Relaxed structures: P-6m2 WN(0001) on Fm-3m Li2Te(111)

19 cells of WN(0001) on 7 of Li2Te(111), with [8-1-70] along [2-31]; the film is strained by −2.2% and −2.2% in the plane and +1.7% along its normal. The learned potential PET-MAD placed the film on the substrate, for up to three pairs of terminations. DFT then relaxed up to 6 Å on each side of the interface, with the rest of the substrate held and the rest of the film rigid, and the same atoms of each slab alone.

The interface (70 Li, 76 N, 35 Te and 76 W atoms), relaxed in r2SCAN+rVV10:
257
Lattice="-2.2925 11.9119 0 -9.1698 -7.9413 0 0 0 43.2" pbc="T T F"
Li -9.163 -2.644 7.394
Li -4.578 -2.644 7.394
Li -6.871 1.326 7.394
Li -2.286 1.327 7.394
Li -9.163 5.297 7.394
Li -4.578 5.297 7.394
Li -2.286 9.268 7.394
Te -9.165 -5.293 8.061
Te -6.872 -1.322 8.061
Te -2.288 -1.322 8.061
Te -9.165 2.649 8.061
Te -4.58 2.649 8.061
Te -6.872 6.619 8.061
Te -2.288 6.619 8.061
Li -6.87 -3.966 9.027
Li -9.162 0.005 9.027
Li -4.577 0.005 9.027
Li -11.455 3.975 9.027
Li -6.87 3.975 9.027
Li -2.285 3.975 9.027
Li -4.577 7.946 9.027
Li -9.171 -5.295 10.873
Li -6.878 -1.324 10.873
Li -2.293 -1.324 10.873
Li -9.171 2.646 10.873
Li -4.586 2.646 10.873
Li -6.878 6.617 10.873
Li -2.293 6.617 10.873
Te -6.877 -3.971 11.81
Te -9.17 0 11.81
Te -4.585 0 11.81
Te 0 0 11.81
Te -6.877 3.971 11.81
Te -2.292 3.971 11.81
Te -4.585 7.941 11.81
Li -9.17 -2.647 12.746
Li -4.585 -2.647 12.746
Li -6.877 1.323 12.746
Li -2.292 1.323 12.746
Li -9.17 5.294 12.746
Li -4.585 5.294 12.746
Li -2.292 9.265 12.746
Li -6.877 -3.971 14.618
Li -9.17 0 14.618
Li -4.585 0 14.618
Li 0 0 14.618
Li -6.877 3.971 14.618
Li -2.292 3.971 14.618
Li -4.585 7.941 14.618
Te -9.17 -2.647 15.554
Te -4.585 -2.647 15.554
Te -6.877 1.323 15.554
Te -2.292 1.323 15.554
Te -9.17 5.294 15.554
Te -4.585 5.294 15.554
Te -2.292 9.265 15.554
Li -9.17 -5.294 16.49
Li -6.877 -1.324 16.49
Li -2.292 -1.324 16.49
Li -9.17 2.647 16.49
Li -4.585 2.647 16.49
Li -6.877 6.618 16.49
Li -2.292 6.618 16.49
Li -9.17 -2.647 18.362
Li -4.585 -2.647 18.362
Li -6.877 1.323 18.362
Li -2.292 1.323 18.362
Li -9.17 5.294 18.362
Li -4.585 5.294 18.362
Li -2.292 9.265 18.362
Te -2.295 6.605 19.246
Te -6.87 -1.345 19.255
Te -9.194 2.65 19.329
Te -4.581 2.642 19.257
Te -6.871 6.615 19.258
Te -9.165 -5.314 19.359
Te -2.279 -1.32 19.351
Li -0.001 0.002 19.872
Li -9.161 -0.022 20.149
Li -6.865 -3.993 20.209
Li -4.607 0 20.178
Li -6.88 3.954 20.174
Li -2.288 3.957 20.191
Li -4.57 7.924 20.214
Li -2.283 6.532 22.048
Li -6.854 -1.434 22.126
Li -4.639 2.61 22.084
Li -6.787 6.534 22.054
Li -2.402 -1.465 22.311
Li -9.16 2.543 22.361
Li -9.103 -5.283 22.569
Te -9.12 -0.127 22.838
Te -4.662 -0.039 22.913
Te -6.886 3.893 22.891
Te -2.334 3.936 22.95
Te -6.732 -4.026 22.967
Te -4.543 7.824 22.955
Te -2.496 11.72 23.747
Li -2.625 1.412 24.002
Li -4.471 -2.656 24.354
Li -6.846 1.127 24.444
Li -4.719 5.064 24.37
Li -1.999 8.699 24.389
Li -9.682 -2.388 24.487
Li -8.377 5.626 24.504
N -2.64 11.597 25.832
N -6.284 -4.728 25.945
N -8.333 -2.837 25.938
N -5.668 -2.011 25.943
N -3.029 -1.172 25.944
N -10.387 -0.952 25.937
N -7.725 -0.116 25.943
N -5.074 0.711 25.939
N -2.416 1.554 25.937
N -9.793 1.747 25.945
N -7.124 2.59 25.94
N -4.47 3.447 25.941
N -1.813 4.279 25.942
N -9.175 4.474 25.944
N -6.521 5.308 25.938
N -3.875 6.146 25.949
N -5.923 8.033 25.941
N -3.262 8.86 25.944
N -8.932 -5.554 25.96
W -9.418 -4.03 27.147
W -6.765 -3.192 27.125
W -8.81 -1.299 27.142
W -6.155 -0.475 27.139
W -3.508 0.361 27.133
W -0.849 1.212 27.144
W -8.219 1.41 27.149
W -5.551 2.249 27.136
W -2.898 3.09 27.131
W -10.25 3.286 27.133
W -7.605 4.119 27.14
W -2.304 5.799 27.148
W -7.003 6.845 27.143
W -4.353 7.682 27.13
W -3.754 10.391 27.123
W -7.373 -5.905 27.163
W -4.102 -2.349 27.171
W -4.958 4.963 27.172
W -1.694 8.512 27.176
N -8.937 -5.554 28.638
N -6.28 -4.719 28.633
N -8.333 -2.841 28.623
N -5.678 -2.006 28.63
N -3.021 -1.165 28.631
N -10.38 -0.966 28.629
N -7.725 -0.121 28.63
N -5.075 0.711 28.628
N -2.427 1.551 28.613
N -9.778 1.756 28.633
N -7.12 2.589 28.625
N -4.47 3.427 28.631
N -1.817 4.265 28.636
N -9.17 4.474 28.626
N -6.528 5.31 28.636
N -3.868 6.149 28.633
N -5.919 8.024 28.633
N -3.268 8.863 28.626
N -2.66 11.577 28.581
W -6.762 -3.187 30.05
W -0.853 1.19 30.046
W -10.269 3.295 30.046
W -3.736 10.403 30.048
W -7.363 -5.909 30.061
W -9.415 -4.02 30.059
W -4.107 -2.354 30.06
W -8.813 -1.311 30.054
W -6.157 -0.472 30.056
W -3.502 0.369 30.052
W -8.205 1.411 30.058
W -5.557 2.243 30.056
W -2.9 3.076 30.052
W -7.607 4.12 30.054
W -4.949 4.962 30.061
W -2.297 5.799 30.06
W -7.004 6.846 30.06
W -4.35 7.679 30.052
W -1.694 8.511 30.062
N -8.935 -5.546 31.509
N -6.28 -4.71 31.509
N -8.332 -2.83 31.509
N -5.677 -1.994 31.509
N -3.023 -1.158 31.509
N -10.383 -0.949 31.509
N -7.728 -0.113 31.509
N -5.074 0.723 31.509
N -2.419 1.559 31.509
N -9.779 1.768 31.509
N -7.125 2.604 31.509
N -4.471 3.44 31.509
N -1.816 4.276 31.509
N -9.176 4.485 31.509
N -6.522 5.321 31.509
N -3.867 6.157 31.509
N -5.918 8.037 31.509
N -3.264 8.873 31.509
N -2.661 11.59 31.509
W -7.364 -5.891 32.981
W -9.415 -4.011 32.981
W -6.761 -3.175 32.981
W -4.106 -2.339 32.981
W -8.812 -1.294 32.981
W -6.158 -0.458 32.981
W -3.503 0.378 32.981
W -0.849 1.214 32.981
W -8.209 1.423 32.981
W -5.554 2.259 32.981
W -2.9 3.095 32.981
W -10.26 3.304 32.981
W -7.606 4.14 32.981
W -4.951 4.976 32.981
W -2.297 5.811 32.981
W -7.002 6.856 32.981
W -4.348 7.692 32.981
W -1.693 8.528 32.981
W -3.744 10.409 32.981
N -8.934 -5.543 34.387
N -6.279 -4.707 34.387
N -8.331 -2.827 34.387
N -5.676 -1.991 34.387
N -3.022 -1.155 34.387
N -10.382 -0.946 34.387
N -0.367 -0.319 34.387
N -7.727 -0.11 34.387
N -5.073 0.726 34.387
N -2.418 1.562 34.387
N -9.778 1.771 34.387
N -7.124 2.607 34.387
N -4.47 3.443 34.387
N -1.815 4.279 34.387
N -9.175 4.488 34.387
N -6.521 5.324 34.387
N -3.866 6.16 34.387
N -5.917 8.04 34.387
N -3.263 8.876 34.387
W -7.367 -5.89 35.827
W -9.418 -4.009 35.827
W -6.763 -3.173 35.827
W -4.109 -2.337 35.827
W -8.815 -1.292 35.827
W -6.16 -0.456 35.827
W -3.506 0.38 35.827
W -0.851 1.216 35.827
W -8.211 1.424 35.827
W -5.557 2.26 35.827
W -2.902 3.096 35.827
W -10.262 3.305 35.827
W -7.608 4.141 35.827
W -4.954 4.977 35.827
W -2.299 5.813 35.827
W -7.005 6.858 35.827
W -4.35 7.694 35.827
W -1.696 8.53 35.827
W -3.747 10.411 35.827

The strained slab of P-6m2 WN(0001) alone (76 N and 76 W atoms), relaxed in r2SCAN+rVV10:
152
Lattice="-2.2925 11.9119 0 -9.1698 -7.9413 0 0 0 23.04" pbc="T T F"
N -8.933 -5.603 6.581
N -6.279 -4.767 6.581
N -8.33 -2.887 6.581
N -5.675 -2.051 6.581
N -3.021 -1.215 6.581
N -10.381 -1.006 6.581
N -7.726 -0.17 6.581
N -5.072 0.666 6.581
N -2.417 1.502 6.581
N -9.777 1.711 6.581
N -7.123 2.547 6.581
N -4.469 3.383 6.581
N -1.814 4.219 6.581
N -9.174 4.428 6.581
N -6.52 5.264 6.581
N -3.865 6.1 6.581
N -5.917 7.98 6.581
N -3.262 8.816 6.581
N -2.659 11.533 6.581
W -7.361 -5.949 7.737
W -9.412 -4.068 7.737
W -6.758 -3.232 7.737
W -4.103 -2.396 7.737
W -8.809 -1.351 7.737
W -6.154 -0.515 7.737
W -3.5 0.321 7.737
W -0.846 1.157 7.737
W -8.206 1.365 7.737
W -5.551 2.202 7.737
W -2.897 3.037 7.737
W -10.257 3.246 7.737
W -7.602 4.082 7.737
W -4.948 4.918 7.737
W -2.293 5.754 7.737
W -6.999 6.799 7.737
W -4.345 7.635 7.737
W -1.69 8.471 7.737
W -3.741 10.352 7.737
N -8.93 -5.605 9.261
N -6.276 -4.769 9.261
N -8.327 -2.888 9.261
N -5.673 -2.052 9.261
N -3.018 -1.216 9.261
N -10.378 -1.007 9.261
N -7.724 -0.171 9.26
N -5.069 0.665 9.261
N -2.415 1.501 9.261
N -9.775 1.71 9.261
N -7.12 2.546 9.261
N -4.466 3.382 9.261
N -1.812 4.218 9.261
N -9.171 4.427 9.261
N -6.517 5.263 9.26
N -3.863 6.098 9.261
N -5.914 7.979 9.261
N -3.259 8.815 9.261
N -2.656 11.532 9.261
W -7.36 -5.955 10.668
W -9.412 -4.074 10.668
W -6.757 -3.238 10.668
W -4.103 -2.402 10.668
W -8.808 -1.357 10.668
W -6.154 -0.521 10.668
W -3.499 0.315 10.668
W -0.845 1.151 10.668
W -8.205 1.36 10.668
W -5.551 2.196 10.668
W -2.896 3.032 10.668
W -10.256 3.241 10.668
W -7.602 4.077 10.668
W -4.947 4.912 10.668
W -2.293 5.748 10.668
W -6.998 6.793 10.668
W -4.344 7.629 10.668
W -1.69 8.465 10.668
W -3.741 10.346 10.668
N -8.931 -5.596 12.126
N -6.277 -4.761 12.126
N -8.328 -2.88 12.126
N -5.674 -2.044 12.126
N -3.019 -1.208 12.126
N -10.379 -0.999 12.126
N -7.725 -0.163 12.126
N -5.07 0.673 12.126
N -2.416 1.509 12.126
N -9.776 1.718 12.126
N -7.122 2.554 12.126
N -4.467 3.39 12.126
N -1.813 4.226 12.126
N -9.173 4.435 12.126
N -6.518 5.271 12.126
N -3.864 6.106 12.126
N -5.915 7.987 12.126
N -3.261 8.823 12.126
N -2.657 11.54 12.126
W -7.361 -5.941 13.598
W -9.412 -4.061 13.598
W -6.758 -3.225 13.598
W -4.103 -2.389 13.598
W -8.809 -1.344 13.598
W -6.154 -0.508 13.598
W -3.5 0.328 13.598
W -0.845 1.164 13.598
W -8.205 1.373 13.598
W -5.551 2.209 13.598
W -2.897 3.045 13.598
W -10.257 3.254 13.598
W -7.602 4.09 13.598
W -4.948 4.926 13.598
W -2.293 5.761 13.598
W -6.999 6.806 13.598
W -4.344 7.642 13.598
W -1.69 8.478 13.598
W -3.741 10.359 13.598
N -8.93 -5.593 15.004
N -6.276 -4.757 15.004
N -8.327 -2.877 15.004
N -5.673 -2.041 15.004
N -3.018 -1.205 15.004
N -10.378 -0.996 15.004
N -7.724 -0.16 15.004
N -5.069 0.676 15.004
N -2.415 1.512 15.004
N -9.775 1.721 15.004
N -7.12 2.557 15.004
N -4.466 3.393 15.004
N -1.812 4.229 15.004
N -9.172 4.438 15.004
N -6.517 5.274 15.004
N -3.863 6.11 15.004
N -5.914 7.99 15.004
N -3.26 8.826 15.004
N -2.656 11.543 15.004
W -7.363 -5.94 16.444
W -9.414 -4.059 16.444
W -6.76 -3.223 16.444
W -4.106 -2.387 16.444
W -8.811 -1.342 16.444
W -6.157 -0.506 16.444
W -3.502 0.329 16.444
W -0.848 1.165 16.444
W -8.208 1.374 16.444
W -5.553 2.21 16.444
W -2.899 3.046 16.444
W -10.259 3.255 16.444
W -7.604 4.091 16.444
W -4.95 4.927 16.444
W -2.296 5.763 16.444
W -7.001 6.808 16.444
W -4.347 7.644 16.444
W -1.692 8.48 16.444
W -3.744 10.361 16.444

The interface (70 Li, 76 N, 35 Te and 76 W atoms), relaxed in r2SCAN+rVV10:
257
Lattice="-2.2925 11.9119 0 -9.1698 -7.9413 0 0 0 43.2" pbc="T T F"
Li -9.163 -2.644 6.85
Li -4.578 -2.644 6.85
Li -6.871 1.326 6.85
Li -2.286 1.327 6.85
Li -9.163 5.297 6.85
Li -4.578 5.297 6.85
Li -2.286 9.268 6.85
Te -9.165 -5.293 7.517
Te -6.872 -1.322 7.517
Te -2.288 -1.322 7.517
Te -9.165 2.649 7.517
Te -4.58 2.649 7.517
Te -6.872 6.619 7.517
Te -2.288 6.619 7.517
Li -6.87 -3.966 8.483
Li -9.162 0.005 8.483
Li -4.577 0.005 8.483
Li -11.455 3.975 8.483
Li -6.87 3.975 8.483
Li -2.285 3.975 8.483
Li -4.577 7.946 8.483
Li -9.171 -5.295 10.329
Li -6.878 -1.324 10.329
Li -2.293 -1.324 10.329
Li -9.171 2.646 10.329
Li -4.586 2.646 10.329
Li -6.878 6.617 10.329
Li -2.293 6.617 10.329
Te -6.877 -3.971 11.266
Te -9.17 0 11.266
Te -4.585 0 11.266
Te 0 0 11.266
Te -6.877 3.971 11.266
Te -2.292 3.971 11.266
Te -4.585 7.941 11.266
Li -9.17 -2.647 12.202
Li -4.585 -2.647 12.202
Li -6.877 1.323 12.202
Li -2.292 1.323 12.202
Li -9.17 5.294 12.202
Li -4.585 5.294 12.202
Li -2.292 9.265 12.202
Li -6.877 -3.971 14.074
Li -9.17 0 14.074
Li -4.585 0 14.074
Li 0 0 14.074
Li -6.877 3.971 14.074
Li -2.292 3.971 14.074
Li -4.585 7.941 14.074
Te -9.17 -2.647 15.01
Te -4.585 -2.647 15.01
Te -6.877 1.323 15.01
Te -2.292 1.323 15.01
Te -9.17 5.294 15.01
Te -4.585 5.294 15.01
Te -2.292 9.265 15.01
Li -9.17 -5.294 15.946
Li -6.877 -1.324 15.946
Li -2.292 -1.324 15.946
Li -9.17 2.647 15.946
Li -4.585 2.647 15.946
Li -6.877 6.618 15.946
Li -2.292 6.618 15.946
Li -9.17 -2.647 17.817
Li -4.585 -2.647 17.817
Li -6.877 1.323 17.817
Li -2.292 1.323 17.817
Li -9.17 5.294 17.817
Li -4.585 5.294 17.817
Li -2.292 9.265 17.817
Te -9.15 -5.282 18.64
Te -6.881 -1.326 18.714
Te -9.154 2.695 18.729
Te -6.84 6.596 18.686
Te -2.318 6.671 18.725
Te -2.333 -1.335 18.938
Te -4.616 2.623 18.906
Li -4.636 -0.02 19.436
Li -6.878 4.037 19.485
Li -2.257 3.983 19.546
Li -4.655 7.898 19.525
Li -6.756 -4.049 19.64
Li -9.161 0.08 19.629
Li -0.015 0.068 19.689
Li -8.996 -5.196 21.382
Li -7.333 -1.56 21.41
Li -9.332 2.654 21.515
Li -2.041 6.639 21.5
Li -2.264 -1.008 22.043
Li -4.33 2.699 22.018
Te -2.059 4.096 22.169
Te -6.716 -3.942 22.335
Te -9.144 0.133 22.346
Te -9.087 -7.786 22.389
Li -9.197 -2.558 23.748
Li -7.674 -6.02 23.932
Li -1.462 2.076 23.891
Li -7.144 6.693 23.871
Li -1.948 9.654 23.898
Li -5.052 -2.436 23.956
Te -3.899 0.476 24.035
Li -7.171 1.041 24.008
Te -6.384 3.865 24.035
Li -3.67 4.966 24.037
Te -4.542 7.859 24.049
W -6.227 8.155 26.341
W -9.214 -5.442 26.433
W -6.581 -4.602 26.396
W -3.337 -1.043 26.371
W -0.631 -0.192 26.407
W -5.38 0.81 26.389
W -2.729 1.678 26.367
W -7.426 2.709 26.374
W -4.78 3.587 26.368
W -2.056 4.388 26.397
W -6.837 5.414 26.387
W -4.137 6.316 26.388
W -3.523 9.006 26.372
W -8.623 -2.733 26.49
W -6.023 -1.905 26.491
W -8.049 -0.057 26.453
W -10.041 1.872 26.477
W -9.504 4.587 26.482
W -1.461 7.085 26.454
N -2.248 0.132 27.842
N -3.689 4.741 27.825
N -5.729 6.62 27.838
N -5.128 9.333 27.847
N -8.757 -6.976 27.91
N -8.127 -4.27 27.94
N -5.464 -3.436 27.882
N -10.209 -2.38 27.921
N -4.865 -0.677 27.863
N -9.594 0.333 27.924
N -6.926 1.19 27.86
N -4.288 2.024 27.851
N -1.653 2.838 27.874
N -8.953 3.059 27.929
N -6.326 3.894 27.889
N -8.36 5.793 27.873
N -3.092 7.462 27.877
N -2.494 10.175 27.884
N -7.544 -1.527 27.965
W -9.231 -5.433 29.325
W -6.553 -4.605 29.315
W -8.622 -2.737 29.344
W -5.943 -1.882 29.323
W -3.303 -1.041 29.3
W -0.681 -0.227 29.312
W -8.006 0.021 29.338
W -5.361 0.847 29.309
W -2.718 1.653 29.304
W -10.078 1.883 29.317
W -7.388 2.703 29.32
W -4.75 3.562 29.306
W -2.136 4.373 29.305
W -9.45 4.596 29.328
W -6.793 5.443 29.31
W -4.169 6.255 29.299
W -1.52 7.098 29.331
W -6.189 8.143 29.307
W -3.57 8.991 29.309
N -8.738 -6.975 30.773
N -8.129 -4.258 30.781
N -5.477 -3.414 30.773
N -10.196 -2.378 30.771
N -7.522 -1.536 30.775
N -4.874 -0.697 30.775
N -2.227 0.136 30.785
N -9.587 0.35 30.768
N -6.919 1.18 30.784
N -4.273 2.02 30.789
N -1.625 2.853 30.77
N -8.98 3.059 30.777
N -6.317 3.903 30.782
N -3.673 4.737 30.783
N -8.37 5.775 30.777
N -5.718 6.617 30.785
N -3.077 7.447 30.778
N -5.121 9.334 30.779
N -2.465 10.168 30.777
W -9.218 -5.44 32.24
W -6.563 -4.604 32.24
W -8.614 -2.723 32.24
W -5.96 -1.888 32.24
W -3.305 -1.052 32.24
W -0.651 -0.216 32.24
W -8.011 -0.007 32.24
W -5.357 0.829 32.24
W -2.702 1.665 32.24
W -10.062 1.874 32.24
W -7.408 2.71 32.24
W -4.753 3.546 32.24
W -2.099 4.382 32.24
W -9.459 4.591 32.24
W -6.804 5.427 32.24
W -4.15 6.263 32.24
W -1.496 7.099 32.24
W -6.201 8.144 32.24
W -3.547 8.979 32.24
N -8.735 -6.972 33.638
N -8.132 -4.255 33.638
N -5.478 -3.42 33.638
N -10.183 -2.375 33.638
N -7.529 -1.539 33.638
N -4.874 -0.703 33.638
N -2.22 0.133 33.638
N -9.58 0.342 33.638
N -6.926 1.178 33.638
N -4.271 2.014 33.638
N -1.617 2.85 33.638
N -8.977 3.059 33.638
N -6.322 3.895 33.638
N -3.668 4.731 33.638
N -8.373 5.776 33.638
N -5.719 6.612 33.638
N -3.065 7.447 33.638
N -5.116 9.328 33.638
N -2.461 10.164 33.638
W -9.217 -5.439 35.163
W -6.563 -4.603 35.163
W -8.614 -2.722 35.163
W -5.959 -1.886 35.163
W -3.305 -1.05 35.163
W -0.65 -0.214 35.163
W -8.011 -0.005 35.163
W -5.356 0.831 35.163
W -2.702 1.667 35.163
W -10.062 1.876 35.163
W -7.407 2.711 35.163
W -4.753 3.547 35.163
W -2.098 4.383 35.163
W -9.458 4.592 35.163
W -6.804 5.428 35.163
W -4.149 6.264 35.163
W -1.495 7.1 35.163
W -6.201 8.145 35.163
W -3.546 8.981 35.163
N -8.738 -6.97 36.32
N -8.135 -4.253 36.32
N -5.48 -3.418 36.32
N -10.186 -2.373 36.32
N -7.531 -1.537 36.32
N -4.877 -0.701 36.32
N -2.223 0.135 36.32
N -9.582 0.344 36.32
N -6.928 1.18 36.32
N -4.274 2.016 36.32
N -1.619 2.852 36.32
N -8.979 3.061 36.32
N -6.325 3.897 36.32
N -3.67 4.733 36.32
N -8.376 5.778 36.32
N -5.721 6.614 36.32
N -3.067 7.449 36.32
N -5.118 9.33 36.32
N -2.464 10.166 36.32

The strained slab of P-6m2 WN(0001) alone (76 N and 76 W atoms), relaxed in r2SCAN+rVV10:
152
Lattice="-2.2925 11.9119 0 -9.1698 -7.9413 0 0 0 23.04" pbc="T T F"
W -9.202 -5.369 6.54
W -6.548 -4.534 6.54
W -8.599 -2.653 6.54
W -5.944 -1.817 6.54
W -3.29 -0.981 6.54
W -0.636 -0.145 6.54
W -7.996 0.064 6.54
W -5.341 0.9 6.54
W -2.687 1.736 6.54
W -10.047 1.945 6.54
W -7.392 2.781 6.54
W -4.738 3.617 6.54
W -2.084 4.453 6.54
W -9.444 4.662 6.54
W -6.789 5.498 6.54
W -4.135 6.333 6.539
W -1.48 7.169 6.54
W -6.186 8.214 6.54
W -3.531 9.05 6.54
N -8.717 -6.903 8
N -8.113 -4.186 8
N -5.459 -3.35 8
N -10.164 -2.305 8
N -7.51 -1.469 8
N -4.856 -0.634 8
N -2.201 0.202 8
N -9.561 0.411 8
N -6.907 1.247 8
N -4.252 2.083 8
N -1.598 2.919 8
N -8.958 3.128 8
N -6.303 3.964 8
N -3.649 4.8 8
N -8.355 5.845 8
N -5.7 6.681 8
N -3.046 7.517 8
N -5.097 9.398 8
N -2.442 10.233 8
W -9.198 -5.374 9.437
W -6.544 -4.539 9.437
W -8.595 -2.658 9.437
W -5.941 -1.822 9.437
W -3.286 -0.986 9.437
W -0.632 -0.15 9.437
W -7.992 0.059 9.437
W -5.337 0.895 9.437
W -2.683 1.731 9.437
W -10.043 1.94 9.437
W -7.388 2.776 9.437
W -4.734 3.612 9.437
W -2.08 4.448 9.437
W -9.44 4.657 9.437
W -6.785 5.493 9.437
W -4.131 6.328 9.437
W -1.476 7.164 9.437
W -6.182 8.209 9.437
W -3.527 9.045 9.437
N -8.716 -6.906 10.903
N -8.112 -4.189 10.903
N -5.458 -3.353 10.903
N -10.163 -2.308 10.903
N -7.509 -1.472 10.903
N -4.854 -0.636 10.903
N -2.2 0.2 10.903
N -9.56 0.409 10.903
N -6.906 1.245 10.903
N -4.251 2.081 10.903
N -1.597 2.917 10.903
N -8.957 3.126 10.903
N -6.302 3.961 10.903
N -3.648 4.797 10.903
N -8.354 5.842 10.903
N -5.699 6.678 10.903
N -3.045 7.514 10.903
N -5.096 9.395 10.903
N -2.441 10.231 10.903
W -9.197 -5.382 12.363
W -6.542 -4.546 12.363
W -8.593 -2.665 12.363
W -5.939 -1.829 12.363
W -3.284 -0.993 12.363
W -0.63 -0.157 12.363
W -7.99 0.052 12.363
W -5.336 0.888 12.363
W -2.681 1.724 12.363
W -10.041 1.933 12.363
W -7.387 2.768 12.363
W -4.732 3.604 12.363
W -2.078 4.44 12.363
W -9.438 4.649 12.363
W -6.783 5.485 12.363
W -4.129 6.321 12.363
W -1.475 7.157 12.363
W -6.18 8.202 12.363
W -3.526 9.038 12.363
N -8.714 -6.914 13.761
N -8.111 -4.197 13.761
N -5.457 -3.361 13.761
N -10.162 -2.316 13.761
N -7.508 -1.48 13.761
N -4.853 -0.644 13.761
N -2.199 0.192 13.761
N -9.559 0.4 13.761
N -6.904 1.236 13.761
N -4.25 2.072 13.761
N -1.596 2.908 13.761
N -8.956 3.117 13.761
N -6.301 3.953 13.761
N -3.647 4.789 13.761
N -8.352 5.834 13.761
N -5.698 6.67 13.761
N -3.044 7.506 13.761
N -5.095 9.387 13.761
N -2.44 10.223 13.761
W -9.196 -5.38 15.286
W -6.542 -4.544 15.286
W -8.593 -2.664 15.286
W -5.938 -1.828 15.286
W -3.284 -0.992 15.286
W -0.629 -0.156 15.286
W -7.989 0.053 15.286
W -5.335 0.889 15.286
W -2.681 1.725 15.286
W -10.041 1.934 15.286
W -7.386 2.77 15.286
W -4.732 3.606 15.286
W -2.077 4.442 15.286
W -9.437 4.651 15.286
W -6.783 5.487 15.286
W -4.128 6.322 15.286
W -1.474 7.158 15.286
W -6.18 8.203 15.286
W -3.525 9.039 15.286
N -8.717 -6.912 16.444
N -8.114 -4.195 16.444
N -5.459 -3.359 16.444
N -10.165 -2.314 16.444
N -7.51 -1.478 16.444
N -4.856 -0.643 16.444
N -2.201 0.193 16.444
N -9.561 0.402 16.444
N -6.907 1.238 16.444
N -4.253 2.074 16.444
N -1.598 2.91 16.444
N -8.958 3.119 16.444
N -6.304 3.955 16.444
N -3.649 4.791 16.444
N -8.355 5.836 16.444
N -5.7 6.672 16.444
N -3.046 7.508 16.444
N -5.097 9.389 16.444
N -2.443 10.225 16.444
